Relaxed structures: P-3m1 CaZn2As2(10-11) on Pnnm FeAs2(001)

3 cells of CaZn2As2(10-11) on 3 of FeAs2(001), with [11-2-3] along [110]; the film is strained by +0.9% and −4.5% in the plane and +1.1% along its normal. The learned potential PET-MAD placed the film on the substrate, for up to three pairs of terminations. DFT then relaxed up to 6 Å on each side of the interface, with the rest of the substrate held and the rest of the film rigid, and the same atoms of each slab alone.

The interface (138 As, 21 Ca, 48 Fe and 42 Zn atoms), relaxed in r2SCAN+rVV10:
249
Lattice="5.2411 5.9521 0 -10.4822 5.9521 0 0 0 57.6" pbc="T T F"
As -8.764 5.07 6.975
As -3.522 5.07 6.975
As 1.719 5.07 6.975
As -6.957 6.836 6.978
As -1.716 6.836 6.978
As 3.525 6.836 6.978
Fe -2.618 2.978 7.104
Fe 2.623 2.978 7.104
Fe -2.618 8.931 7.104
As 0.93 2.15 8.323
As -6.167 3.803 8.323
As -0.926 3.803 8.323
Fe -10.479 5.953 8.338
Fe -5.237 5.953 8.338
Fe 0.004 5.953 8.338
As -4.311 8.102 8.323
As 0.93 8.102 8.323
As -6.167 9.755 8.323
Fe -2.62 2.977 9.823
Fe 2.621 2.977 9.823
As -8.791 5.133 9.794
As -3.55 5.133 9.794
As 1.691 5.133 9.794
As -6.927 6.774 9.793
As -1.686 6.774 9.793
As 3.555 6.774 9.793
Fe -2.62 8.929 9.823
Fe 0.002 0.001 11.225
As 0.94 2.162 11.216
As -6.179 3.789 11.215
As -0.938 3.789 11.215
Fe -5.239 5.954 11.225
Fe 0.002 5.954 11.225
As -4.301 8.114 11.216
As 0.94 8.114 11.216
As -6.179 9.741 11.215
Fe -2.621 2.976 12.648
Fe 2.621 2.976 12.648
As -8.797 5.134 12.648
As -3.556 5.134 12.648
As 1.685 5.134 12.648
As -6.926 6.77 12.648
As -1.685 6.77 12.648
As 3.556 6.77 12.648
Fe -2.621 8.928 12.648
Fe 0 0 14.08
As 0.935 2.158 14.08
As -6.177 3.794 14.08
As -0.936 3.794 14.08
Fe -5.241 5.952 14.08
Fe 0 5.952 14.08
As -4.306 8.11 14.08
As 0.935 8.11 14.08
As -6.177 9.746 14.08
Fe -2.621 2.976 15.512
Fe 2.621 2.976 15.512
As -8.797 5.134 15.512
As -3.556 5.134 15.512
As 1.685 5.134 15.512
As -6.926 6.77 15.512
As -1.685 6.77 15.512
As 3.556 6.77 15.512
Fe -2.621 8.928 15.512
Fe 0 0 16.944
As 0.935 2.158 16.944
As -6.177 3.794 16.944
As -0.936 3.794 16.944
Fe -5.241 5.952 16.944
Fe 0 5.952 16.944
As -4.306 8.11 16.944
As 0.935 8.11 16.944
As -6.177 9.746 16.944
Fe -2.621 2.976 18.375
Fe 2.621 2.976 18.375
As -8.797 5.134 18.375
As -3.556 5.134 18.375
As 1.685 5.134 18.375
As -6.926 6.77 18.375
As -1.685 6.77 18.375
As 3.556 6.77 18.375
Fe -2.621 8.928 18.375
Fe 0 0 19.807
As 0.935 2.158 19.807
As -6.177 3.794 19.807
As -0.936 3.794 19.807
Fe -5.241 5.952 19.807
Fe 0 5.952 19.807
As -4.306 8.11 19.807
As 0.935 8.11 19.807
As -6.177 9.746 19.807
Fe -2.621 2.976 21.239
Fe 2.621 2.976 21.239
As -8.797 5.134 21.239
As -3.556 5.134 21.239
As 1.685 5.134 21.239
As -6.926 6.77 21.239
As -1.685 6.77 21.239
As 3.556 6.77 21.239
Fe -2.621 8.928 21.239
Fe 0 0 22.671
As 0.935 2.158 22.671
As -6.177 3.794 22.671
As -0.936 3.794 22.671
Fe -5.241 5.952 22.671
Fe 0 5.952 22.671
As -4.306 8.11 22.671
As 0.935 8.11 22.671
As -6.177 9.746 22.671
Fe -2.624 2.978 24.096
Fe 2.625 2.98 24.116
As -8.801 5.134 24.12
As -3.56 5.143 24.118
As 1.688 5.147 24.128
As -6.925 6.763 24.11
As -1.687 6.762 24.133
As 3.559 6.765 24.12
Fe -2.623 8.925 24.125
As 0.941 2.156 25.475
As -6.184 3.812 25.506
As -0.923 3.804 25.479
Fe -5.246 5.958 25.521
Fe 0.001 5.959 25.547
As -4.312 8.099 25.541
As 0.917 8.109 25.492
As -6.164 9.75 25.528
Fe -5.24 11.896 25.524
Fe -2.633 2.972 26.882
As -6.954 6.778 27.016
Fe -2.625 8.913 27.007
Fe -7.833 8.956 26.983
As -8.81 5.14 27.053
As -3.552 5.137 27.052
As 1.703 5.15 27.07
As -1.655 6.767 27.105
As 3.554 6.779 27.057
As 0.903 2.16 28.164
As -0.995 3.93 28.206
Fe 0.019 0.071 28.344
As -6.148 3.808 28.269
Fe -5.29 5.933 28.308
As 1.048 8.038 28.326
Fe 0.071 5.933 28.44
As -4.304 7.992 28.377
As -6.141 9.874 28.483
Zn -7.103 7.133 29.763
Zn -3.519 5.378 29.862
Ca -3.544 10.072 30.273
Zn -0.34 3.039 30.535
Ca 3.26 6.165 30.535
As -9.554 6.888 30.515
As -2.718 3.168 30.733
As -5.994 5.109 30.657
As 0.512 5.348 30.847
Ca -0.212 8.179 30.98
As -6.399 9.203 31.045
As -2.898 7.37 31.205
Zn 1.833 3.431 31.849
Zn -1.752 5.316 31.946
Zn -5.174 7.213 31.977
Zn 0.646 0.754 33.072
Zn -2.85 2.803 33.17
Zn -6.312 4.843 33.16
As 3.553 6.664 33.791
As -3.41 10.642 33.799
As 0.054 8.679 33.874
Ca 0.818 5.804 34.059
Ca -2.682 7.792 34.115
Ca -6.154 9.778 34.061
As 1.539 2.889 34.249
As -1.92 4.893 34.378
As -5.426 6.9 34.402
Zn -0.784 2.8 35.065
Zn -4.278 4.784 35.065
Zn -7.772 6.768 35.065
Zn 3.369 6.344 36.311
Zn -0.125 8.329 36.311
Zn -3.619 10.312 36.311
As 1.038 6.238 37.045
As -2.456 8.222 37.045
As -5.95 10.206 37.045
Ca 1.802 3.35 37.296
Ca -1.692 5.334 37.296
Ca -5.187 7.318 37.296
As -0.928 2.446 37.549
As -4.422 4.43 37.549
As -7.916 6.414 37.549
Zn 0.232 0.357 38.282
Zn -3.262 2.341 38.282
Zn -6.756 4.325 38.282
Zn 0.892 5.885 39.529
Zn -2.602 7.869 39.529
Zn -6.096 9.853 39.529
As 2.054 3.795 40.262
As -1.44 5.779 40.262
As -4.934 7.763 40.262
Ca -0.676 2.89 40.513
Ca -4.17 4.875 40.513
Ca -7.664 6.859 40.513
As -3.406 1.986 40.767
As -6.9 3.97 40.767
As -10.394 5.954 40.767
Zn 2.996 5.849 41.499
Zn -0.498 7.833 41.499
Zn -3.992 9.817 41.499
Zn 1.908 3.441 42.746
Zn -1.586 5.425 42.746
Zn -5.08 7.409 42.746
As -0.423 3.335 43.479
As -3.917 5.319 43.479
As -7.411 7.303 43.479
Ca 0.341 0.447 43.73
Ca -3.153 2.431 43.73
Ca -6.647 4.415 43.73
As 2.852 5.495 43.984
As -0.642 7.479 43.984
As -4.136 9.463 43.984
Zn 0.518 5.389 44.716
Zn -2.976 7.373 44.716
Zn -6.47 9.357 44.716
Zn -0.569 2.981 45.963
Zn -4.063 4.965 45.963
Zn -7.557 6.949 45.963
As 0.573 0.894 46.644
As -2.921 2.878 46.644
As -6.416 4.862 46.644
Ca 3.065 5.948 46.938
Ca -0.429 7.932 46.938
Ca -3.923 9.916 46.938
As 0.325 5.038 47.199
As -3.169 7.022 47.199
As -6.663 9.006 47.199
Zn 1.479 2.936 47.974
Zn -2.015 4.92 47.974
Zn -5.509 6.904 47.974
Zn 0.299 0.428 49.045
Zn -3.195 2.412 49.045
Zn -6.689 4.396 49.045
As 3.27 6.367 49.977
As -0.224 8.351 49.977
As -3.718 10.335 49.977
Ca 0.558 5.492 50.115
Ca -2.936 7.476 50.115
Ca -6.43 9.46 50.115
As 1.343 2.641 50.485
As -2.151 4.625 50.485
As -5.645 6.609 50.485
Zn -1.016 2.506 50.621
Zn -4.511 4.49 50.621
Zn -8.005 6.474 50.621

The strained slab of P-3m1 CaZn2As2(10-11) alone (42 As, 21 Ca and 42 Zn atoms), relaxed in r2SCAN+rVV10:
105
Lattice="5.2411 5.9521 0 -10.4822 5.9521 0 0 0 33.6" pbc="T T F"
Zn -0.338 3.287 6.697
Zn -3.832 5.271 6.697
Zn -7.326 7.255 6.697
As 0.795 1.168 6.815
As -2.699 3.152 6.815
As -6.193 5.136 6.815
Ca 3.335 6.27 7.213
Ca -0.159 8.254 7.213
Ca -3.653 10.238 7.213
As 0.625 5.389 7.315
As -2.869 7.373 7.315
As -6.363 9.357 7.315
Zn 1.85 3.408 8.238
Zn -1.645 5.392 8.238
Zn -5.139 7.376 8.238
Zn 0.682 0.872 9.329
Zn -2.812 2.856 9.329
Zn -6.306 4.84 9.329
As 3.583 6.717 10.117
As 0.089 8.701 10.117
As -3.405 10.685 10.117
Ca 0.839 5.812 10.372
Ca -2.655 7.796 10.372
Ca -6.149 9.78 10.372
As 1.582 2.92 10.644
As -1.913 4.904 10.644
As -5.407 6.888 10.644
Zn -0.764 2.825 11.352
Zn -4.258 4.809 11.352
Zn -7.752 6.793 11.352
Zn 3.389 6.369 12.598
Zn -0.105 8.353 12.598
Zn -3.599 10.337 12.598
As 1.058 6.263 13.332
As -2.436 8.247 13.332
As -5.93 10.231 13.332
Ca 1.822 3.375 13.583
Ca -1.672 5.359 13.583
Ca -5.167 7.343 13.583
As -0.908 2.471 13.836
As -4.402 4.455 13.836
As -7.896 6.439 13.836
Zn 0.253 0.381 14.569
Zn -3.241 2.365 14.569
Zn -6.736 4.349 14.569
Zn 0.912 5.91 15.816
Zn -2.582 7.894 15.816
Zn -6.076 9.878 15.816
As 2.074 3.82 16.549
As -1.42 5.803 16.549
As -4.914 7.787 16.549
Ca -0.656 2.915 16.8
Ca -4.15 4.899 16.8
Ca -7.644 6.883 16.8
As -3.385 2.011 17.054
As -6.88 3.995 17.054
As -10.374 5.979 17.054
Zn 3.016 5.874 17.786
Zn -0.478 7.858 17.786
Zn -3.972 9.842 17.786
Zn 1.929 3.466 19.033
Zn -1.566 5.45 19.033
Zn -5.06 7.434 19.033
As -0.403 3.36 19.766
As -3.897 5.344 19.766
As -7.391 7.328 19.766
Ca 0.361 0.472 20.017
Ca -3.133 2.456 20.017
Ca -6.627 4.44 20.017
As 2.872 5.52 20.271
As -0.622 7.504 20.271
As -4.116 9.488 20.271
Zn 0.539 5.414 21.003
Zn -2.955 7.398 21.003
Zn -6.449 9.382 21.003
Zn -0.549 3.006 22.25
Zn -4.043 4.99 22.25
Zn -7.537 6.974 22.25
As 0.593 0.919 22.931
As -2.901 2.903 22.931
As -6.395 4.887 22.931
Ca 3.085 5.972 23.225
Ca -0.409 7.956 23.225
Ca -3.903 9.94 23.225
As 0.345 5.062 23.486
As -3.149 7.047 23.486
As -6.643 9.031 23.486
Zn 1.499 2.961 24.261
Zn -1.995 4.945 24.261
Zn -5.489 6.929 24.261
Zn 0.319 0.453 25.332
Zn -3.175 2.437 25.332
Zn -6.669 4.421 25.332
As 3.29 6.391 26.264
As -0.204 8.375 26.264
As -3.698 10.36 26.264
Ca 0.579 5.516 26.402
Ca -2.916 7.5 26.402
Ca -6.41 9.485 26.402
As 1.363 2.666 26.772
As -2.131 4.65 26.772
As -5.625 6.634 26.772
Zn -0.996 2.531 26.908
Zn -4.49 4.515 26.908
Zn -7.984 6.499 26.908
